Relaxed crystal structures

CoMnF4 (P2), relaxed in r2SCAN+U:
{"group": "P2", "cell": {"a": 5.355, "b": 9.277, "c": 4.372, "beta": 90.01}, "sites": [["Co", "1a", 0, 0, 0], ["Co", "1c", 0.5, 0.4939, 0], ["Co", "1b", 0, 0.33, 0.5], ["Mn", "1b", 0, 0.6606, 0.5], ["Mn", "1d", 0.5, 0.8307, 0.5], ["Mn", "1d", 0.5, 0.1667, 0.5], ["F", "2e", 0.3262, -0.0013, 0.2487], ["F", "2e", 0.8415, 0.1652, 0.2554], ["F", "2e", 0.8386, 0.8347, 0.2513], ["F", "2e", 0.8281, 0.4908, 0.2556], ["F", "2e", 0.3381, 0.658, 0.2491], ["F", "2e", 0.3276, 0.3344, 0.253]]}

CuCo2F6 (C2/m), relaxed in r2SCAN+U:
{"group": "C2/m", "cell": {"a": 5.353, "b": 8.715, "c": 4.397, "beta": 93.72}, "sites": [["Cu", "2a", 0, 0, 0], ["Co", "4h", 0, 0.3324, 0.5], ["F", "4i", 0.6506, 0, 0.2624], ["F", "8j", 0.1547, 0.1626, 0.2538]]}

Co2Mn3F10 (C2/m), relaxed in r2SCAN+U:
{"group": "C2/m", "cell": {"a": 5.156, "b": 15.64, "c": 4.628, "beta": 89.87}, "sites": [["Mn", "2c", 0, 0, 0.5], ["Co", "4h", 0, 0.2004, 0.5], ["Mn", "4g", 0, 0.393, 0], ["F", "4i", 0.3266, 0, 0.2189], ["F", "8j", 0.8308, 0.1039, 0.2721], ["F", "8j", 0.3321, 0.2036, 0.2639]]}

Co2Mn3F10 (C2), relaxed in r2SCAN+U:
{"group": "C2", "cell": {"a": 5.16, "b": 15.712, "c": 4.585, "beta": 89.51}, "sites": [["Co", "2b", 0, 0, 0.5], ["Mn", "2b", 0, 0.1996, 0.5], ["Co", "2b", 0, 0.804, 0.5], ["Mn", "2a", 0, 0.3974, 0], ["Mn", "2a", 0, 0.6059, 0], ["F", "4c", 0.3182, 0.0014, 0.2262], ["F", "4c", 0.8293, 0.0981, 0.2729], ["F", "4c", 0.8312, 0.9012, 0.2778], ["F", "4c", 0.344, 0.2062, 0.2582], ["F", "4c", 0.33, 0.8004, 0.2576]]}
